Relaxed structures: Fm-3m Pt(100) on Fd-3m MgAl2O4(100)

4 cells of Pt(100) on 1 of MgAl2O4(100), with [01-1] along [011]; the film is strained by +2.4% and +2.4% in the plane and −4.1% along its normal. The learned potential PET-MAD placed the film on the substrate, for up to three pairs of terminations. DFT then relaxed up to 6 Å on each side of the interface, with the rest of the substrate held and the rest of the film rigid, and the same atoms of each slab alone.

The interface (Al18Mg9O36Pt24), relaxed in r2SCAN+rVV10:
87
Lattice="5.7005 0 0 0 5.7005 0 0 0 43.2" pbc="T T F"
O 1.285 3.203 6.702
Al 5.66 3.941 7.336
O 4.088 4.568 7.251
Mg 2.751 3.095 7.873
O 5.614 1.124 8.947
Al 4.183 5.614 8.986
O 2.785 1.272 9.053
O 0.094 4.374 9.077
Al 1.347 0.054 9.311
O 2.715 4.439 9.322
Mg 0.008 2.702 10.117
O 4.086 0.012 10.996
O 1.56 0.078 11.114
Al 2.87 1.448 11.139
O 4.125 2.849 11.24
Al 2.835 4.282 11.16
O 1.573 2.844 11.262
Mg 5.639 5.698 12.162
O 2.85 1.578 13.053
O 2.85 4.122 13.053
Al 1.425 2.85 13.162
Al 4.275 2.85 13.162
O 0 1.578 13.27
O 0 4.122 13.27
Mg 2.85 0 14.169
O 1.272 2.85 15.069
O 4.429 2.85 15.069
Al 0 1.425 15.177
Al 0 4.275 15.177
O 1.272 0 15.285
O 4.429 0 15.285
Mg 2.85 2.85 16.185
O 0 1.272 17.084
O 0 4.429 17.084
Al 1.425 0 17.192
Al 4.275 0 17.192
O 2.85 1.272 17.301
O 2.85 4.429 17.301
Mg 0 2.85 18.2
O 1.578 0 19.099
O 4.122 0 19.099
Al 2.85 1.425 19.208
Al 2.85 4.275 19.208
O 1.578 2.85 19.316
O 4.122 2.85 19.316
Mg 5.696 5.653 20.211
O 2.855 1.571 21.114
O 2.849 4.136 21.139
Al 1.431 2.84 21.215
Al 4.257 2.868 21.226
O 5.666 1.571 21.261
O 0.007 4.087 21.353
Mg 2.911 0.029 22.314
Al 5.643 1.345 23.069
O 1.278 2.745 23.074
O 4.422 2.801 23.23
Al 0.014 4.212 23.306
O 4.551 5.625 23.314
O 1.27 0.055 23.415
Mg 2.739 2.865 24.412
O 0.786 4.061 25.09
O 2.831 1.11 25.175
Al 1.505 5.683 25.266
Pt 0.136 3.885 27.044
Pt 0.318 1.119 27.133
Pt 3.322 1.258 27.117
Pt 3.132 4.06 27.149
Pt 1.731 2.615 29.026
Pt 1.73 5.459 29.015
Pt 4.597 2.629 29.065
Pt 4.59 5.454 29.05
Pt 0.326 1.188 30.921
Pt 3.164 1.203 30.933
Pt 0.311 4.044 30.945
Pt 3.142 4.062 30.929
Pt 1.734 2.624 32.797
Pt 4.584 2.624 32.797
Pt 1.734 5.474 32.797
Pt 4.584 5.474 32.797
Pt 0.311 1.199 34.679
Pt 3.161 1.199 34.679
Pt 0.311 4.049 34.679
Pt 3.161 4.049 34.679
Pt 1.738 2.626 36.514
Pt 4.588 2.626 36.514
Pt 1.738 5.476 36.514
Pt 4.588 5.476 36.514

The strained slab of Fm-3m Pt(100) alone (Pt24), relaxed in r2SCAN+rVV10:
24
Lattice="5.7005 0 0 0 5.7005 0 0 0 22.4" pbc="T T F"
Pt 0.304 1.236 6.555
Pt 3.154 1.236 6.555
Pt 0.304 4.087 6.555
Pt 3.154 4.087 6.555
Pt 1.729 2.661 8.399
Pt 4.579 2.661 8.399
Pt 1.729 5.512 8.399
Pt 4.579 5.512 8.399
Pt 0.303 1.236 10.268
Pt 3.153 1.236 10.268
Pt 0.303 4.086 10.268
Pt 3.153 4.086 10.268
Pt 1.728 2.661 12.141
Pt 4.578 2.661 12.141
Pt 1.728 5.511 12.141
Pt 4.578 5.511 12.141
Pt 0.305 1.236 14.023
Pt 3.155 1.236 14.023
Pt 0.305 4.086 14.023
Pt 3.155 4.086 14.023
Pt 1.732 2.663 15.858
Pt 4.582 2.663 15.858
Pt 1.732 5.513 15.858
Pt 4.582 5.513 15.858
